Relaxed crystal structures

ThSi2 (I41/amd), relaxed in PBE:
{"group": "I4_1/amd", "origin": 2, "cell": {"a": 4.128, "c": 14.478}, "sites": [["Th", "4a", 0, 0.75, 0.125], ["Si", "8e", 0, 0.25, 0.2919]]}

ThSi (Pnma), relaxed in PBE:
{"group": "Pnma", "cell": {"a": 7.962, "b": 4.139, "c": 5.896}, "sites": [["Th", "4c", 0.1805, 0.25, 0.1243], ["Si", "4c", 0.0376, 0.25, 0.6272]]}

ThRuSi (P4/nmm), relaxed in PBE:
{"group": "P4/nmm", "origin": 2, "cell": {"a": 4.211, "c": 6.954}, "sites": [["Th", "2c", 0.25, 0.25, 0.684], ["Ru", "2a", 0.75, 0.25, 0], ["Si", "2c", 0.25, 0.25, 0.1864]]}

ThNi2Si2 (I4/mmm), relaxed in PBE:
{"group": "I4/mmm", "cell": {"a": 4.086, "c": 9.569}, "sites": [["Th", "2a", 0, 0, 0], ["Ni", "4d", 0, 0.5, 0.25], ["Si", "4e", 0, 0, 0.3704]]}

ThFe2Si2 (I4/mmm), no spin, relaxed in PBE:
{"group": "I4/mmm", "cell": {"a": 4.041, "c": 9.623}, "sites": [["Th", "2a", 0, 0, 0], ["Fe", "4d", 0, 0.5, 0.25], ["Si", "4e", 0, 0, 0.3618]]}

ThReSi (P4/nmm), relaxed in PBE:
{"group": "P4/nmm", "origin": 2, "cell": {"a": 4.229, "c": 7.035}, "sites": [["Th", "2c", 0.25, 0.25, 0.6809], ["Re", "2a", 0.75, 0.25, 0], ["Si", "2c", 0.25, 0.25, 0.1931]]}

ThIrSi (P4/nmm), relaxed in PBE:
{"group": "P4/nmm", "origin": 2, "cell": {"a": 4.135, "c": 7.093}, "sites": [["Th", "2c", 0.25, 0.25, 0.6653], ["Ir", "2a", 0.75, 0.25, 0], ["Si", "2c", 0.25, 0.25, 0.2005]]}

BaTh3Si4 (Pmmn), relaxed in PBE:
{"group": "Pmmn", "origin": 2, "cell": {"a": 4.402, "b": 4.065, "c": 24.761}, "sites": [["Ba", "2a", 0.25, 0.25, 0.087], ["Si", "2a", 0.75, 0.75, 0.1448], ["Si", "2b", 0.75, 0.25, 0.2034], ["Th", "2b", 0.25, 0.75, 0.2312], ["Th", "2b", 0.75, 0.25, 0.3287], ["Si", "2b", 0.25, 0.75, 0.357], ["Si", "2a", 0.25, 0.25, 0.4231], ["Th", "2a", 0.75, 0.75, 0.4516]]}

KTh4Si5 (Cmcm), relaxed in PBE:
{"group": "Cmcm", "cell": {"a": 4.465, "b": 56.804, "c": 4.028}, "sites": [["K", "4c", 0, 0.2729, 0.25], ["Th", "4c", 0, 0.4733, 0.25], ["Th", "4c", 0, 0.069, 0.25], ["Th", "4c", 0, 0.878, 0.25], ["Th", "4c", 0, 0.6652, 0.25], ["Si", "4c", 0, 0.0143, 0.25], ["Si", "4c", 0, 0.4187, 0.25], ["Si", "4c", 0, 0.6102, 0.25], ["Si", "4c", 0, 0.8241, 0.25], ["Si", "4c", 0, 0.2016, 0.25]]}

K2Th5Si12 (Immm), relaxed in PBE:
{"group": "Immm", "cell": {"a": 4.237, "b": 4.08, "c": 49.391}, "sites": [["K", "4j", 0.5, 0, 0.2775], ["Th", "2a", 0, 0, 0], ["Th", "4j", 0.5, 0, 0.4271], ["Th", "4i", 0, 0, 0.1441], ["Si", "4i", 0, 0, 0.4759], ["Si", "4j", 0.5, 0, 0.0484], ["Si", "4j", 0.5, 0, 0.0967], ["Si", "4i", 0, 0, 0.3791], ["Si", "4i", 0, 0, 0.3314], ["Si", "4j", 0.5, 0, 0.1934]]}

K2Th5Si12 (Immm), relaxed in PBE:
{"group": "Immm", "cell": {"a": 4.266, "b": 4.116, "c": 48.86}, "sites": [["K", "4j", 0.5, 0, 0.2223], ["Th", "2a", 0, 0, 0], ["Th", "4j", 0.5, 0, 0.4274], ["Th", "4i", 0, 0, 0.355], ["Si", "4i", 0, 0, 0.4755], ["Si", "4j", 0.5, 0, 0.049], ["Si", "4j", 0.5, 0, 0.0978], ["Si", "4i", 0, 0, 0.1205], ["Si", "4i", 0, 0, 0.1682], ["Si", "4j", 0.5, 0, 0.3072]]}
